Relaxed crystal structures

Bi3O5 (C2/m), relaxed in r2SCAN:
{"group": "C2/m", "cell": {"a": 11.673, "b": 5.616, "c": 4.219, "beta": 110.09}, "sites": [["Bi", "2a", 0, 0, 0], ["Bi", "4i", 0.3187, 0, 0.2777], ["O", "2c", 0, 0, 0.5], ["O", "8j", 0.1644, 0.2498, 0.1493]]}

K2BaBi3O9 (P-3m1), relaxed in r2SCAN:
{"group": "P-3m1", "cell": {"a": 6, "c": 7.351}, "sites": [["K", "2d", "1/3", "2/3", 0.3333], ["Ba", "1a", 0, 0, 0], ["Bi", "1b", 0, 0, 0.5], ["Bi", "2d", "1/3", "2/3", 0.83], ["O", "3e", 0.5, 0, 0], ["O", "6i", 0.162, 0.838, 0.6748]]}
